Relaxed structures from a DFT study of Zr on S's site in free-standing monolayer 1T-ZrS2

They can include metastable forms and reference structures, such as a clean host or a free molecule. Learned potentials proposed many of the starting structures, and made any amorphous part.

A slab (S127Zr65, charge -2), relaxed in r2SCAN+rVV10:
192
Lattice="29.4268 0 0 -14.7134 25.4843 0 0 0 19" pbc="T T F"
S 1.981 0.98 7.568
S 27.498 1.088 7.867
S -0.068 4.312 7.868
S 3.801 4.299 7.866
S 14.731 23.229 7.865
S 5.603 1.032 8.001
S -10.966 23.302 8.001
S 23.864 1.092 8.136
S 7.395 4.243 8.109
S 25.679 4.288 8.054
S 5.536 7.445 8.124
S -1.888 7.457 8.136
S 1.847 7.455 8.066
S 16.575 20.144 8.108
S 12.873 20.153 8.123
S 11.02 23.343 8.065
S 9.223 1.051 8.195
S 20.214 1.072 8.249
S 11.052 4.243 8.232
S 22.058 4.263 8.239
S 9.216 7.434 8.206
S 23.889 7.436 8.239
S -3.696 10.628 8.249
S -0.005 10.631 8.202
S 3.685 10.627 8.2
S 7.366 10.621 8.225
S 11.037 16.98 8.224
S 14.723 16.971 8.205
S 18.405 16.977 8.231
S -9.173 20.157 8.194
S 9.191 20.165 8.199
S -7.322 23.341 8.18
S 7.343 23.359 8.201
S 12.883 1.055 8.273
S 16.551 1.064 8.291
S 14.723 4.247 8.286
S 18.391 4.254 8.288
S 12.886 7.43 8.27
S 16.557 7.432 8.3
S 20.225 7.436 8.294
S 11.046 10.617 8.257
S 14.722 10.613 8.283
S 18.395 10.615 8.3
S 22.064 10.616 8.288
S -5.52 13.804 8.291
S -1.844 13.809 8.276
S 1.841 13.81 8.261
S 5.523 13.806 8.257
S 9.2 13.801 8.256
S 12.881 13.795 8.257
S 16.561 13.795 8.269
S 20.236 13.796 8.286
S -7.346 16.985 8.272
S -3.674 16.987 8.296
S 0.001 16.99 8.297
S 3.68 16.988 8.282
S 7.358 16.984 8.257
S -5.503 20.166 8.268
S -1.833 20.171 8.3
S 1.839 20.173 8.297
S 5.514 20.17 8.261
S -3.663 23.352 8.268
S 0.004 23.358 8.296
S 3.672 23.362 8.275
Zr 0.117 0.053 9.04
Zr 1.852 3.058 9.04
Zr 27.57 3.195 9.276
Zr 3.605 0.042 9.366
Zr 0.043 6.31 9.445
Zr 11.109 25.477 9.444
Zr 5.407 3.122 9.452
Zr 3.658 6.258 9.476
Zr -12.874 22.426 9.451
Zr 12.962 22.373 9.475
Zr 7.283 0.018 9.577
Zr 9.115 3.164 9.625
Zr 23.928 3.164 9.617
Zr 7.307 6.303 9.575
Zr -3.65 6.365 9.617
Zr -1.814 9.526 9.631
Zr 1.856 9.508 9.608
Zr 5.508 9.497 9.632
Zr -11.057 19.194 9.624
Zr 11.082 19.151 9.631
Zr 14.747 19.191 9.574
Zr 9.246 22.309 9.607
Zr -9.248 22.354 9.576
Zr 7.396 25.478 9.631
Zr 10.996 0.005 9.697
Zr 14.7 0.004 9.732
Zr 18.404 -0.001 9.717
Zr 12.832 3.181 9.705
Zr 16.538 3.183 9.734
Zr 20.236 3.182 9.7
Zr 11 6.35 9.674
Zr 14.696 6.366 9.727
Zr 18.392 6.371 9.74
Zr 22.087 6.362 9.709
Zr 9.175 9.524 9.67
Zr -5.512 9.555 9.7
Zr 12.857 9.551 9.709
Zr 16.544 9.562 9.736
Zr 20.231 9.557 9.74
Zr -3.672 12.732 9.717
Zr 0.009 12.72 9.688
Zr 3.689 12.714 9.683
Zr 7.362 12.719 9.694
Zr 11.035 12.742 9.697
Zr -7.361 12.757 9.734
Zr 14.709 12.759 9.709
Zr 18.388 12.76 9.727
Zr -5.527 15.937 9.732
Zr -1.84 15.924 9.736
Zr 1.847 15.917 9.724
Zr 5.533 15.919 9.713
Zr 9.218 15.935 9.694
Zr -9.214 15.966 9.704
Zr 12.892 15.962 9.67
Zr 16.553 15.969 9.673
Zr -7.381 19.144 9.697
Zr -3.693 19.124 9.734
Zr 0 19.113 9.744
Zr 3.692 19.112 9.724
Zr 7.387 19.118 9.683
Zr -5.553 22.319 9.694
Zr -1.856 22.306 9.734
Zr 1.842 22.301 9.736
Zr 5.541 22.302 9.688
S 1.79 5.086 10.798
S 13.043 24.576 10.798
S 25.909 2.131 10.907
S 3.526 2.176 10.853
S -1.765 5.166 10.908
S -12.996 24.527 10.853
S 7.27 2.123 11.018
S 5.453 5.256 10.97
S 0.019 8.39 10.999
S 3.658 8.394 11.008
S -11.078 21.312 11.018
S 11.112 21.305 11.007
S 14.727 21.319 10.969
S -9.32 24.494 10.974
S 9.296 24.458 10.998
S 10.992 2.131 11.117
S 22.133 2.115 11.094
S 9.137 5.29 11.074
S 12.846 5.306 11.147
S 23.964 5.277 11.083
S -3.639 8.445 11.094
S 7.328 8.446 11.069
S 11.013 8.478 11.131
S -1.824 11.635 11.119
S 1.845 11.62 11.095
S 5.513 11.636 11.105
S 9.192 11.662 11.128
S 12.87 11.683 11.148
S 3.69 14.84 11.144
S 7.372 14.857 11.137
S 11.05 14.878 11.128
S 14.716 14.894 11.13
S 18.38 14.892 11.146
S -9.224 18.085 11.117
S 5.546 18.055 11.144
S 9.232 18.077 11.105
S 12.902 18.1 11.068
S 16.539 18.112 11.073
S -7.406 21.274 11.097
S 7.412 21.262 11.094
S -5.574 24.446 11.097
S 5.565 24.432 11.118
S 14.703 2.128 11.166
S 18.415 2.123 11.158
S 16.549 5.307 11.175
S 20.253 5.296 11.158
S 14.701 8.494 11.167
S 18.394 8.493 11.183
S 22.093 8.482 11.158
S -5.505 11.66 11.158
S 16.547 11.691 11.166
S 20.231 11.685 11.175
S 0.009 14.837 11.155
S -7.365 14.873 11.166
S -3.677 14.853 11.167
S -1.84 18.046 11.177
S 1.854 18.043 11.169
S -5.535 18.062 11.161
S -3.697 21.248 11.161
S 0.004 21.24 11.177
S 3.708 21.244 11.154
S -1.857 24.432 11.161
S 1.851 24.427 11.167
Zr 1.265 1.393 11.432
